Relaxed structures: Amm2 BaTiO3(100) on P-4m2 AlInP2(001) [zincblende (100)]

2 cells of BaTiO3(100) on 2 of AlInP2(001), with [001] along [110]; the film is strained by −0.2% and −0.5% in the plane and +0.5% along its normal. The learned potential PET-MAD placed the film on the substrate, for up to three pairs of terminations. DFT then relaxed up to 6 Å on each side of the interface, with the rest of the substrate held and the rest of the film rigid, and the same atoms of each slab alone.

The interface (8 Al, 10 Ba, 8 In, 30 O, 16 P and 10 Ti atoms), relaxed in r2SCAN+rVV10:
82
Lattice="3.9996 3.9996 0 -3.9996 3.9996 0 0 0 53.76" pbc="T T F"
In -0.004 0.006 6.543
P -0.002 2.36 6.845
P -0.002 5.654 6.845
Al 1.999 2.001 8.206
Al 1.997 5.999 8.204
P -2.015 4.001 9.524
P 2.019 3.999 9.525
In 0 0 11.069
In 0 4 11.069
P 0 2 12.618
P 0 5.999 12.618
Al -2 2 13.913
Al 2 2 13.913
P -2 4 15.207
P 2 4 15.207
In 0 0 16.757
In 0 4 16.757
P 0 2 18.306
P 0 5.999 18.306
Al -2 2 19.601
Al 2 2 19.601
P -2 4 20.895
P 2 4 20.895
In 0 3.99 22.429
In 0 0.003 22.463
P -0.001 2.023 24.005
P 0 5.969 23.984
Al -1.986 5.986 25.306
Al 1.985 5.989 25.307
P -2.346 3.994 26.634
P 2.345 3.993 26.635
In 0 3.908 27.205
O -0.025 4.101 29.303
O -1.978 2.039 29.353
O 1.98 2.055 29.353
Ti -2.084 4.282 29.41
Ti 2.144 4.27 29.403
O 0.003 0.113 29.465
Ba 0.019 2.221 31.302
O -1.998 4.119 31.332
O 1.985 4.112 31.336
Ba 0.028 6.14 31.287
O -0.042 0.126 33.32
O -2.011 2.09 33.325
O 1.987 2.092 33.328
O -0.049 4.129 33.331
Ti -1.918 4.232 33.339
Ti 2.094 4.23 33.33
Ba 0.039 2.178 35.312
O -2.016 4.123 35.311
O 1.984 4.123 35.311
Ba 0.039 6.178 35.312
O -0.057 0.125 37.306
O -2.014 2.082 37.307
O 1.986 2.082 37.307
O -0.057 4.124 37.306
Ti -1.902 4.237 37.306
Ti 2.098 4.237 37.306
Ba 0.039 2.178 39.303
O -2.016 4.123 39.303
O 1.984 4.123 39.303
Ba 0.039 6.178 39.303
O -0.057 0.125 41.298
O -2.014 2.082 41.299
O 1.986 2.082 41.299
O -0.057 4.124 41.298
Ti -1.902 4.237 41.298
Ti 2.098 4.237 41.298
Ba 0.035 2.174 43.269
O -2.015 4.123 43.275
O 1.984 4.123 43.275
Ba 0.035 6.173 43.269
O -0.024 0.134 45.31
O -2.004 2.114 45.31
O 1.996 2.115 45.31
O -0.024 4.133 45.31
Ti -1.944 4.196 45.322
Ti 2.055 4.196 45.322
Ba 0.034 2.17 47.177
O -2.015 4.124 47.217
O 1.984 4.124 47.217
Ba 0.034 6.17 47.177

The strained slab of Amm2 BaTiO3(100) alone (10 Ba, 30 O and 10 Ti atoms), relaxed in r2SCAN+rVV10:
50
Lattice="3.9996 3.9996 0 -3.9996 3.9996 0 0 0 32" pbc="T T F"
O 1.951 2.035 7.066
O -0.099 4.084 7.066
O 3.901 4.084 7.066
O 1.951 6.034 7.066
Ti -1.906 4.228 7.181
Ti 2.094 4.228 7.181
Ba 0.032 2.166 8.976
Ba 0.032 6.165 8.976
O -2.017 4.117 9.057
O 1.983 4.117 9.057
O -0.05 0.121 11.053
O -2.013 2.084 11.053
O 1.987 2.084 11.053
O -0.05 4.121 11.052
Ti -1.904 4.23 11.067
Ti 2.096 4.23 11.067
Ba 0.041 2.175 13.036
O -2.014 4.12 13.036
O 1.986 4.12 13.036
Ba 0.041 6.175 13.036
O -0.055 0.122 15.031
O -2.012 2.079 15.032
O 1.987 2.079 15.032
O -0.055 4.121 15.031
Ti -1.9 4.234 15.031
Ti 2.1 4.234 15.031
Ba 0.041 2.175 17.027
O -2.014 4.12 17.027
O 1.986 4.12 17.027
Ba 0.041 6.175 17.027
O -0.055 0.122 19.023
O -2.012 2.079 19.023
O 1.987 2.079 19.023
O -0.055 4.121 19.023
Ti -1.9 4.234 19.022
Ti 2.1 4.234 19.022
Ba 0.037 2.171 20.993
O -2.014 4.121 20.999
O 1.986 4.121 20.999
Ba 0.037 6.17 20.993
O -0.023 0.131 23.035
O -2.002 2.112 23.035
O 1.997 2.112 23.035
O -0.023 4.131 23.035
Ti -1.943 4.193 23.046
Ti 2.057 4.193 23.046
Ba 0.035 2.168 24.901
O -2.014 4.121 24.942
O 1.986 4.121 24.942
Ba 0.035 6.167 24.901

The interface (8 Al, 10 Ba, 8 In, 30 O, 16 P and 10 Ti atoms), relaxed in r2SCAN+rVV10:
82
Lattice="3.9996 3.9996 0 -3.9996 3.9996 0 0 0 56" pbc="T T F"
In -0.004 0.006 7.51
P -0.002 2.36 7.811
P -0.002 5.654 7.811
Al 1.999 2.001 9.172
Al 1.997 5.999 9.17
P -2.015 4.001 10.49
P 2.019 3.999 10.491
In 0 0 12.035
In 0 4 12.035
P 0 2 13.585
P 0 5.999 13.585
Al -2 2 14.879
Al 2 2 14.879
P -2 4 16.173
P 2 4 16.173
In 0 0 17.723
In 0 4 17.723
P 0 2 19.273
P 0 5.999 19.273
Al -2 2 20.567
Al 2 2 20.567
P -2 4 21.861
P 2 4 21.861
In 0 0 23.418
In 0 3.998 23.394
P 0 5.98 24.948
P 0 2.017 24.951
Al -1.998 5.996 26.244
Al 1.998 5.998 26.244
P -2.32 3.998 27.601
P 2.323 3.998 27.596
In 0.003 3.984 28.289
O -0.002 3.957 30.452
Ba -1.977 5.988 30.597
Ba 2.017 5.978 30.6
O -0.025 7.925 30.726
O -0.009 1.961 32.535
Ti -3.938 4.018 32.512
O -0.009 5.902 32.543
O -2.002 3.952 32.553
Ti 0.051 4.009 32.61
O 1.945 3.951 32.557
O -0.011 3.947 34.545
Ba -1.969 1.989 34.571
Ba -1.97 5.987 34.57
O -0.024 7.935 34.612
O -0.018 1.898 36.563
O -2.06 3.941 36.563
O 1.94 3.941 36.563
Ti -3.905 4.053 36.562
Ti 0.095 4.053 36.562
O -0.018 5.898 36.563
Ba -1.964 1.995 38.559
O -0.019 3.939 38.559
Ba -1.964 5.994 38.559
O -0.019 7.939 38.559
O -0.018 1.898 40.555
O -2.06 3.941 40.554
O 1.94 3.941 40.554
Ti -3.905 4.053 40.554
Ti 0.095 4.053 40.554
O -0.018 5.898 40.555
Ba -1.964 1.995 42.551
O -0.019 3.939 42.55
Ba -1.964 5.994 42.551
O -0.019 7.939 42.55
O -0.019 1.9 44.533
O -2.056 3.937 44.533
O 1.944 3.937 44.533
Ti -3.91 4.049 44.516
Ti 0.089 4.049 44.516
O -0.019 5.9 44.533
O -0.02 3.937 46.524
O -0.02 7.936 46.524
Ba -1.97 1.987 46.603
Ba -1.97 5.987 46.603
Ti -3.91 4.049 48.407
Ti 0.09 4.049 48.407
O -0.052 1.853 48.53
O -2.102 3.903 48.528
O 1.897 3.903 48.528
O -0.052 5.852 48.53

The strained slab of Amm2 BaTiO3(100) alone (10 Ba, 30 O and 10 Ti atoms), relaxed in r2SCAN+rVV10:
50
Lattice="3.9996 3.9996 0 -3.9996 3.9996 0 0 0 32" pbc="T T F"
Ba -1.972 1.985 7.098
O -0.013 3.943 7.052
Ba -1.972 5.985 7.098
O -0.014 7.943 7.052
O -0.003 1.933 8.967
Ti -3.947 4.012 8.951
O -2.022 3.951 8.966
Ti 0.053 4.012 8.951
O 1.977 3.953 8.967
O -0.005 5.933 8.967
Ba -1.968 1.989 11.005
O -0.016 3.941 10.992
Ba -1.968 5.989 11.006
O -0.016 7.941 10.992
O -0.017 1.898 12.976
O -2.06 3.94 12.976
O 1.94 3.94 12.976
Ti -3.904 4.053 12.975
Ti 0.095 4.053 12.975
O -0.017 5.897 12.976
Ba -1.964 1.994 14.972
O -0.019 3.939 14.972
Ba -1.964 5.994 14.972
O -0.019 7.938 14.972
O -0.017 1.898 16.968
O -2.06 3.94 16.967
O 1.94 3.94 16.967
Ti -3.904 4.053 16.967
Ti 0.095 4.053 16.967
O -0.017 5.897 16.968
Ba -1.964 1.994 18.964
O -0.019 3.939 18.963
Ba -1.964 5.994 18.964
O -0.019 7.938 18.963
O -0.019 1.9 20.946
O -2.055 3.936 20.946
O 1.944 3.937 20.946
Ti -3.91 4.048 20.929
Ti 0.09 4.048 20.929
O -0.019 5.899 20.946
O -0.02 3.936 22.937
O -0.02 7.936 22.937
Ba -1.97 1.987 23.016
Ba -1.97 5.986 23.016
Ti -3.909 4.049 24.82
Ti 0.09 4.049 24.82
O -0.051 1.852 24.943
O -2.102 3.903 24.941
O 1.898 3.903 24.941
O -0.051 5.852 24.943
